Relaxed crystal structures

ThCo2Ni3 (Cmmm), relaxed in revTPSS:
{"group": "Cmmm", "cell": {"a": 4.751, "b": 8.59, "c": 3.938}, "sites": [["Th", "2a", 0, 0, 0], ["Co", "4f", 0.25, 0.25, 0.5], ["Ni", "2c", 0.5, 0, 0.5], ["Ni", "4i", 0, 0.3304, 0]]}

FeCo4Ni4 (I4/mmm), relaxed in r2SCAN:
{"group": "I4/mmm", "cell": {"a": 2.48, "c": 31.545}, "sites": [["Fe", "2a", 0, 0, 0], ["Co", "4e", 0, 0, 0.1125], ["Ni", "4e", 0, 0, 0.2222], ["Co", "4e", 0, 0, 0.3325], ["Ni", "4e", 0, 0, 0.4428]]}
